Relaxed structures: P4/mbm V3B2(100) on P42/mnm GeO2(100)

3 cells of V3B2(100) on 4 of GeO2(100), with [010] along [001]; the film is strained by +0.9% and −2.3% in the plane and +0.5% along its normal. The learned potential PET-MAD placed the film on the substrate, for up to three pairs of terminations. DFT then relaxed up to 6 Å on each side of the interface, with the rest of the substrate held and the rest of the film rigid, and the same atoms of each slab alone.

The interface (24 B, 32 Ge, 64 O and 36 V atoms), relaxed in r2SCAN+rVV10:
156
Lattice="5.7505 0 0 0 8.7991 0 0 0 43.2" pbc="T T F"
O 2.874 1.603 6.686
O 5.75 1.603 6.686
O 2.874 6.002 6.686
O 5.75 6.002 6.686
Ge 1.437 2.125 7.658
Ge 4.312 2.125 7.658
Ge 1.437 6.524 7.658
Ge 4.312 6.524 7.658
O 0 3.203 8.429
O 2.875 3.203 8.429
O 0 7.603 8.429
O 2.875 7.603 8.429
O 1.438 0.923 9.043
O 4.313 0.923 9.043
O 1.438 5.323 9.043
O 4.313 5.323 9.043
Ge 0 0.002 9.857
Ge 2.875 0.002 9.857
Ge 0 4.402 9.857
Ge 2.875 4.402 9.857
O 1.438 3.545 10.701
O 4.313 3.545 10.701
O 1.438 7.944 10.701
O 4.313 7.944 10.701
O 0 1.345 11.208
O 2.875 1.345 11.208
O 0 5.744 11.208
O 2.875 5.744 11.208
Ge 1.438 2.2 12.059
Ge 4.313 2.2 12.059
Ge 1.438 6.599 12.059
Ge 4.313 6.599 12.059
O 0 3.055 12.915
O 2.875 3.055 12.915
O 0 7.455 12.915
O 2.875 7.455 12.915
O 1.438 0.856 13.403
O 4.313 0.856 13.403
O 1.438 5.255 13.403
O 4.313 5.255 13.403
Ge 0 0 14.259
Ge 2.875 0 14.259
Ge 0 4.4 14.259
Ge 2.875 4.4 14.259
O 1.438 3.544 15.115
O 4.313 3.544 15.115
O 1.438 7.943 15.115
O 4.313 7.943 15.115
O 0 1.344 15.603
O 2.875 1.344 15.603
O 0 5.744 15.603
O 2.875 5.744 15.603
Ge 1.438 2.2 16.459
Ge 4.313 2.2 16.459
Ge 1.438 6.599 16.459
Ge 4.313 6.599 16.459
O 0 3.055 17.315
O 2.875 3.055 17.315
O 0 7.455 17.315
O 2.875 7.455 17.315
O 1.438 0.856 17.803
O 4.313 0.856 17.803
O 1.438 5.255 17.803
O 4.313 5.255 17.803
Ge 0 0 18.659
Ge 2.875 0 18.659
Ge 0 4.4 18.659
Ge 2.875 4.4 18.659
O 1.441 3.538 19.515
O 4.306 3.536 19.514
O 1.443 7.939 19.509
O 4.309 7.939 19.514
O 2.867 1.341 20.033
O 5.745 1.322 19.997
O 0.007 5.721 20.041
O 2.881 5.707 20.089
Ge 1.411 2.196 20.846
Ge 4.323 2.19 20.852
Ge 1.432 6.642 20.866
Ge 4.333 6.635 20.87
O 2.866 3.098 21.725
O 5.743 3.094 21.667
O 0.003 7.484 21.705
O 2.879 7.488 21.731
O 1.409 0.967 22.276
O 4.309 0.959 22.284
O 4.391 5.33 22.353
O 1.419 5.354 22.368
Ge 2.901 4.524 22.83
Ge 2.845 0.078 23.089
Ge 5.73 8.785 23.192
Ge 0.042 4.254 23.254
O 3.142 3.934 24.434
O 2.983 6.722 24.574
O 4.292 1.06 25.367
O 5.27 5.403 25.648
V 3.265 8.249 25.651
V 3.465 5.567 25.835
V 3.378 2.614 25.918
B 1.335 8.399 26.741
B 1.31 2.518 26.767
V 5.417 1.071 26.921
B 1.498 5.453 26.907
V 5.453 3.995 27.011
V 5.493 6.895 26.986
V 2.521 1.056 27.836
V 2.572 3.967 27.843
V 2.598 6.948 27.83
B 4.216 2.506 28.133
B 4.237 8.389 28.141
B 4.218 5.459 28.22
V 0.678 2.513 28.876
V 0.668 5.455 28.851
V 0.689 8.385 28.862
B 2.938 2.512 29.474
B 2.94 5.461 29.486
B 2.948 8.392 29.467
V 4.594 1.052 29.852
V 4.595 3.981 29.863
V 4.599 6.932 29.867
V 1.731 1.051 30.667
V 1.732 3.985 30.676
V 1.73 6.926 30.672
B 0.056 2.519 31.065
B 0.059 5.454 31.061
B 0.057 8.389 31.064
V 3.579 2.52 31.702
V 3.579 5.453 31.702
V 3.579 8.386 31.702
B 1.339 2.522 32.324
B 1.339 5.455 32.324
B 1.339 8.388 32.324
V 5.417 1.055 32.722
V 5.417 3.988 32.722
V 5.417 6.921 32.722
V 2.565 1.054 33.509
V 2.565 3.988 33.509
V 2.565 6.921 33.509
B 4.215 2.521 33.965
B 4.215 5.454 33.965
B 4.215 8.387 33.965
V 0.697 2.519 34.509
V 0.697 5.452 34.509
V 0.697 8.385 34.509
B 2.89 2.519 35.191
B 2.89 5.452 35.191
B 2.89 8.386 35.191
V 4.563 1.055 35.625
V 4.563 3.988 35.625
V 4.563 6.921 35.625
V 1.614 1.054 36.314
V 1.614 3.986 36.314
V 1.614 6.92 36.314
B 0.111 2.52 36.554
B 0.111 5.453 36.554
B 0.111 8.386 36.554

The strained slab of P4/mbm V3B2(100) alone (24 B and 36 V atoms), relaxed in r2SCAN+rVV10:
60
Lattice="5.7505 0 0 0 8.7991 0 0 0 24" pbc="T T F"
V 3.447 2.563 6.736
V 3.447 5.496 6.736
V 3.447 8.429 6.736
B 1.308 2.564 7.416
B 1.308 5.497 7.416
B 1.308 8.431 7.416
V 5.409 1.098 7.708
V 5.409 4.031 7.708
V 5.409 6.964 7.708
V 2.539 1.098 8.487
V 2.539 4.031 8.487
V 2.539 6.964 8.487
B 4.187 2.564 8.874
B 4.187 5.497 8.874
B 4.187 8.431 8.874
V 0.644 2.565 9.543
V 0.644 5.498 9.543
V 0.644 8.431 9.543
B 2.899 2.564 10.17
B 2.899 5.498 10.17
B 2.899 8.431 10.17
V 4.556 1.098 10.557
V 4.556 4.031 10.557
V 4.556 6.964 10.557
V 1.691 1.098 11.358
V 1.691 4.031 11.358
V 1.691 6.964 11.358
B 0.024 2.565 11.752
B 0.024 5.498 11.752
B 0.024 8.431 11.752
V 3.544 2.564 12.393
V 3.544 5.497 12.393
V 3.544 8.43 12.393
B 1.304 2.566 13.015
B 1.304 5.499 13.015
B 1.304 8.432 13.015
V 5.382 1.099 13.413
V 5.382 4.032 13.413
V 5.382 6.965 13.413
V 2.53 1.098 14.2
V 2.53 4.032 14.2
V 2.53 6.964 14.2
B 4.18 2.565 14.656
B 4.18 5.498 14.656
B 4.18 8.431 14.656
V 0.662 2.563 15.2
V 0.662 5.496 15.2
V 0.662 8.429 15.2
B 2.855 2.563 15.882
B 2.855 5.496 15.882
B 2.855 8.429 15.882
V 4.528 1.099 16.316
V 4.528 4.032 16.316
V 4.528 6.965 16.316
V 1.579 1.097 17.005
V 1.579 4.03 17.005
V 1.579 6.963 17.005
B 0.076 2.564 17.245
B 0.076 5.497 17.245
B 0.076 8.43 17.245

The interface (24 B, 32 Ge, 64 O and 36 V atoms), relaxed in r2SCAN+rVV10:
156
Lattice="5.7505 0 0 0 8.7991 0 0 0 43.2" pbc="T T F"
O 2.874 1.603 6.87
O 5.75 1.603 6.87
O 2.874 6.002 6.87
O 5.75 6.002 6.87
Ge 1.437 2.125 7.843
Ge 4.312 2.125 7.843
Ge 1.437 6.524 7.843
Ge 4.312 6.524 7.843
O 0 3.203 8.613
O 2.875 3.203 8.613
O 0 7.603 8.613
O 2.875 7.603 8.613
O 1.438 0.923 9.227
O 4.313 0.923 9.227
O 1.438 5.323 9.227
O 4.313 5.323 9.227
Ge 0 0.002 10.041
Ge 2.875 0.002 10.041
Ge 0 4.402 10.041
Ge 2.875 4.402 10.041
O 1.438 3.545 10.886
O 4.313 3.545 10.886
O 1.438 7.944 10.886
O 4.313 7.944 10.886
O 0 1.345 11.393
O 2.875 1.345 11.393
O 0 5.744 11.393
O 2.875 5.744 11.393
Ge 1.438 2.2 12.244
Ge 4.313 2.2 12.244
Ge 1.438 6.599 12.244
Ge 4.313 6.599 12.244
O 0 3.055 13.1
O 2.875 3.055 13.1
O 0 7.455 13.1
O 2.875 7.455 13.1
O 1.438 0.856 13.588
O 4.313 0.856 13.588
O 1.438 5.255 13.588
O 4.313 5.255 13.588
Ge 0 0 14.444
Ge 2.875 0 14.444
Ge 0 4.4 14.444
Ge 2.875 4.4 14.444
O 1.438 3.544 15.3
O 4.313 3.544 15.3
O 1.438 7.943 15.3
O 4.313 7.943 15.3
O 0 1.344 15.788
O 2.875 1.344 15.788
O 0 5.744 15.788
O 2.875 5.744 15.788
Ge 1.438 2.2 16.644
Ge 4.313 2.2 16.644
Ge 1.438 6.599 16.644
Ge 4.313 6.599 16.644
O 0 3.055 17.499
O 2.875 3.055 17.499
O 0 7.455 17.499
O 2.875 7.455 17.499
O 1.438 0.856 17.988
O 4.313 0.856 17.988
O 1.438 5.255 17.988
O 4.313 5.255 17.988
Ge 0 0 18.843
Ge 2.875 0 18.843
Ge 0 4.4 18.843
Ge 2.875 4.4 18.843
O 1.433 3.543 19.703
O 4.316 3.544 19.702
O 4.314 7.944 19.7
O 1.441 7.953 19.699
O 2.881 1.329 20.186
O 5.747 1.331 20.2
O 2.865 5.749 20.177
O 0.013 5.765 20.174
Ge 1.44 2.191 21.035
Ge 4.309 2.198 21.045
Ge 1.441 6.612 21.033
Ge 4.319 6.606 21.033
O 0.004 3.025 21.93
O 2.865 3.031 21.894
O 2.88 7.435 21.912
O 0.021 7.494 21.905
O 4.311 5.176 22.245
O 1.46 0.899 22.433
O 4.305 0.855 22.44
O 1.405 5.308 22.455
Ge 5.698 4.46 23.228
Ge 0.018 0.058 23.256
Ge 2.891 4.414 23.268
Ge 2.875 8.764 23.321
O 4.702 6.72 24.151
O 4.472 2.048 25.04
O 1.455 6.443 25.502
O 1.6 3.458 25.584
V 5.274 6.507 25.673
V 5.565 0.568 25.948
V 5.471 3.536 25.873
B 3.989 2.016 26.357
B 4.045 4.971 26.486
B 4.052 8.018 26.493
V 1.791 5.056 26.709
V 1.791 7.822 26.709
V 1.71 2.128 26.85
B 5.321 2.061 27.564
B 5.38 5.004 27.559
B 5.377 7.931 27.581
V 3.631 6.474 27.95
V 3.633 0.61 27.959
V 3.672 3.53 27.97
V 0.784 0.596 28.727
V 0.773 3.52 28.742
V 0.802 6.469 28.753
B 2.417 2.06 29.12
B 2.423 4.998 29.105
B 2.422 7.937 29.11
V 4.676 2.065 29.773
V 4.672 5.002 29.773
V 4.673 7.932 29.778
B 1.153 2.062 30.391
B 1.161 4.998 30.389
B 1.157 7.934 30.387
V 2.826 0.598 30.775
V 2.825 3.532 30.768
V 2.825 6.465 30.772
V 5.697 0.599 31.605
V 5.697 3.532 31.605
V 5.697 6.465 31.605
B 4.038 2.066 31.992
B 4.038 4.999 31.992
B 4.038 7.932 31.992
V 1.801 2.065 32.604
V 1.801 4.998 32.604
V 1.801 7.931 32.604
B 5.306 2.066 33.272
B 5.306 4.999 33.272
B 5.306 7.932 33.272
V 3.664 0.599 33.641
V 3.664 3.532 33.641
V 3.664 6.465 33.641
V 0.773 0.6 34.433
V 0.773 3.533 34.433
V 0.773 6.466 34.433
B 2.488 2.066 34.802
B 2.488 4.999 34.802
B 2.488 7.932 34.802
V 4.691 2.061 35.59
V 4.691 4.994 35.59
V 4.691 7.927 35.59
B 1.224 2.065 35.983
B 1.224 4.998 35.983
B 1.224 7.931 35.983
V 2.696 0.597 36.368
V 2.696 3.53 36.368
V 2.696 6.463 36.368

The strained slab of P4/mbm V3B2(100) alone (24 B and 36 V atoms), relaxed in r2SCAN+rVV10:
60
Lattice="5.7505 0 0 0 8.7991 0 0 0 24" pbc="T T F"
V 5.611 0.606 6.813
V 5.611 3.539 6.813
V 5.611 6.472 6.813
B 4.131 2.073 7.194
B 4.131 5.006 7.194
B 4.131 7.939 7.194
V 1.806 2.073 7.595
V 1.806 5.006 7.595
V 1.806 7.939 7.595
B 5.385 2.073 8.395
B 5.385 5.006 8.395
B 5.385 7.939 8.395
V 3.65 0.606 8.738
V 3.65 3.539 8.738
V 3.65 6.472 8.738
V 0.811 0.606 9.538
V 0.81 3.539 9.538
V 0.811 6.472 9.539
B 2.441 2.073 9.915
B 2.441 5.006 9.915
B 2.441 7.939 9.915
V 4.687 2.073 10.568
V 4.687 5.006 10.568
V 4.687 7.939 10.568
B 1.178 2.073 11.192
B 1.178 5.006 11.192
B 1.178 7.939 11.192
V 2.849 0.606 11.576
V 2.849 3.539 11.576
V 2.849 6.473 11.576
V 5.718 0.606 12.409
V 5.718 3.539 12.409
V 5.718 6.472 12.409
B 4.058 2.074 12.796
B 4.058 5.007 12.796
B 4.058 7.94 12.796
V 1.822 2.072 13.408
V 1.822 5.005 13.408
V 1.822 7.939 13.408
B 5.327 2.074 14.076
B 5.327 5.007 14.076
B 5.327 7.94 14.076
V 3.684 0.607 14.445
V 3.684 3.54 14.445
V 3.684 6.473 14.445
V 0.793 0.608 15.237
V 0.793 3.541 15.237
V 0.793 6.474 15.237
B 2.508 2.074 15.606
B 2.508 5.006 15.606
B 2.508 7.94 15.606
V 4.711 2.068 16.394
V 4.711 5.002 16.394
V 4.711 7.935 16.394
B 1.244 2.073 16.787
B 1.244 5.006 16.787
B 1.244 7.939 16.787
V 2.716 0.605 17.172
V 2.716 3.538 17.172
V 2.716 6.471 17.172

The interface (24 B, 32 Ge, 64 O and 36 V atoms), relaxed in r2SCAN+rVV10:
156
Lattice="5.7505 0 0 0 8.7991 0 0 0 43.2" pbc="T T F"
O 2.874 1.603 7.063
O 5.75 1.603 7.063
O 2.874 6.002 7.063
O 5.75 6.002 7.063
Ge 1.437 2.125 8.036
Ge 4.312 2.125 8.036
Ge 1.437 6.524 8.036
Ge 4.312 6.524 8.036
O 0 3.203 8.806
O 2.875 3.203 8.806
O 0 7.603 8.806
O 2.875 7.603 8.806
O 1.438 0.923 9.42
O 4.313 0.923 9.42
O 1.438 5.323 9.42
O 4.313 5.323 9.42
Ge 0 0.002 10.234
Ge 2.875 0.002 10.234
Ge 0 4.402 10.234
Ge 2.875 4.402 10.234
O 1.438 3.545 11.079
O 4.313 3.545 11.079
O 1.438 7.944 11.079
O 4.313 7.944 11.079
O 0 1.345 11.586
O 2.875 1.345 11.586
O 0 5.744 11.586
O 2.875 5.744 11.586
Ge 1.438 2.2 12.437
Ge 4.313 2.2 12.437
Ge 1.438 6.599 12.437
Ge 4.313 6.599 12.437
O 0 3.055 13.293
O 2.875 3.055 13.293
O 0 7.455 13.293
O 2.875 7.455 13.293
O 1.438 0.856 13.781
O 4.313 0.856 13.781
O 1.438 5.255 13.781
O 4.313 5.255 13.781
Ge 0 0 14.637
Ge 2.875 0 14.637
Ge 0 4.4 14.637
Ge 2.875 4.4 14.637
O 1.438 3.544 15.492
O 4.313 3.544 15.492
O 1.438 7.943 15.492
O 4.313 7.943 15.492
O 0 1.344 15.981
O 2.875 1.344 15.981
O 0 5.744 15.981
O 2.875 5.744 15.981
Ge 1.438 2.2 16.837
Ge 4.313 2.2 16.837
Ge 1.438 6.599 16.837
Ge 4.313 6.599 16.837
O 0 3.055 17.692
O 2.875 3.055 17.692
O 0 7.455 17.692
O 2.875 7.455 17.692
O 1.438 0.856 18.181
O 4.313 0.856 18.181
O 1.438 5.255 18.181
O 4.313 5.255 18.181
Ge 0 0 19.036
Ge 2.875 0 19.036
Ge 0 4.4 19.036
Ge 2.875 4.4 19.036
O 1.443 3.549 19.9
O 4.316 3.549 19.903
O 1.434 7.941 19.88
O 4.309 7.953 19.9
O 0.005 1.332 20.409
O 2.884 1.348 20.407
O 0 5.737 20.365
O 2.87 5.741 20.357
Ge 1.426 6.567 21.191
Ge 4.306 6.6 21.199
Ge 1.45 2.213 21.273
Ge 4.332 2.233 21.27
O 2.806 7.453 22.035
O 0.03 3.05 22.128
O 0.023 7.449 22.075
O 2.893 3.056 22.166
O 4.331 5.332 22.525
O 4.286 0.82 22.585
O 1.478 5.275 22.635
O 1.445 0.842 22.655
Ge 2.865 8.733 23.329
Ge 0.005 4.588 23.493
Ge 5.644 8.706 23.451
Ge 2.977 4.438 23.557
O 4.139 7.738 24.156
O 4.599 2.346 24.575
O 1.907 2.572 24.972
O 2.083 8.622 25.043
B 0.691 8.628 25.393
B 0.755 2.715 25.595
B 0.686 5.675 25.598
V 4.831 4.112 25.708
V 4.813 1.316 25.943
V 4.856 7.055 25.873
V 2.142 1.25 26.627
V 2.088 4.218 26.571
V 2.049 7.116 26.625
B 3.724 5.648 27.027
B 3.749 8.566 27.137
B 3.714 2.741 27.154
V 0.166 2.717 27.644
V 0.2 8.541 27.622
V 0.18 5.619 27.694
B 2.409 2.732 28.298
B 2.426 5.649 28.277
B 2.429 8.567 28.297
V 4.069 1.246 28.73
V 4.071 4.186 28.71
V 4.077 7.098 28.718
V 1.221 1.243 29.472
V 1.218 4.179 29.486
V 1.227 7.108 29.489
B 5.309 2.714 29.895
B 5.306 5.642 29.901
B 5.313 8.574 29.888
V 3.059 2.712 30.53
V 3.053 5.643 30.521
V 3.058 8.576 30.527
B 0.827 2.711 31.163
B 0.827 5.644 31.163
B 0.827 8.577 31.163
V 4.915 1.243 31.547
V 4.915 4.176 31.547
V 4.915 7.109 31.547
V 2.041 1.243 32.354
V 2.041 4.176 32.354
V 2.041 7.109 32.354
B 3.696 2.71 32.751
B 3.696 5.643 32.751
B 3.696 8.576 32.751
V 0.198 2.708 33.371
V 0.198 5.641 33.371
V 0.198 8.574 33.371
B 2.392 2.709 34.052
B 2.392 5.642 34.052
B 2.392 8.575 34.052
V 4.04 1.242 34.423
V 4.04 4.175 34.423
V 4.04 7.108 34.423
V 1.177 1.241 35.198
V 1.177 4.174 35.198
V 1.177 7.107 35.198
B 5.319 2.709 35.476
B 5.319 5.642 35.476
B 5.319 8.575 35.476
V 3.263 2.704 36.167
V 3.263 5.637 36.167
V 3.263 8.57 36.167

The strained slab of P4/mbm V3B2(100) alone (24 B and 36 V atoms), relaxed in r2SCAN+rVV10:
60
Lattice="5.7505 0 0 0 8.7991 0 0 0 24" pbc="T T F"
B 0.855 2.757 6.721
B 0.855 5.69 6.721
B 0.855 8.623 6.721
V 5.095 1.291 6.987
V 5.095 4.224 6.987
V 5.095 7.157 6.987
V 2.124 1.291 7.665
V 2.124 4.224 7.665
V 2.124 7.157 7.665
B 3.804 2.757 8.103
B 3.804 5.69 8.103
B 3.804 8.623 8.103
V 0.234 2.757 8.786
V 0.234 5.69 8.786
V 0.234 8.623 8.786
B 2.487 2.757 9.329
B 2.487 5.69 9.329
B 2.487 8.623 9.329
V 4.127 1.29 9.787
V 4.127 4.224 9.787
V 4.127 7.157 9.787
V 1.285 1.291 10.564
V 1.285 4.224 10.564
V 1.285 7.157 10.564
B 5.355 2.757 10.982
B 5.355 5.69 10.982
B 5.355 8.623 10.982
V 3.111 2.757 11.604
V 3.111 5.69 11.604
V 3.111 8.623 11.604
B 0.884 2.757 12.241
B 0.884 5.691 12.241
B 0.884 8.624 12.241
V 4.972 1.29 12.625
V 4.972 4.223 12.625
V 4.972 7.156 12.625
V 2.098 1.29 13.432
V 2.098 4.223 13.432
V 2.098 7.156 13.432
B 3.753 2.757 13.829
B 3.753 5.69 13.829
B 3.753 8.623 13.829
V 0.255 2.755 14.45
V 0.255 5.688 14.45
V 0.255 8.621 14.45
B 2.45 2.756 15.13
B 2.45 5.689 15.13
B 2.45 8.622 15.13
V 4.097 1.288 15.502
V 4.097 4.222 15.502
V 4.097 7.155 15.502
V 1.234 1.288 16.276
V 1.234 4.221 16.276
V 1.234 7.154 16.276
B 5.376 2.756 16.554
B 5.376 5.689 16.554
B 5.376 8.622 16.554
V 3.32 2.751 17.245
V 3.32 5.684 17.245
V 3.32 8.617 17.245
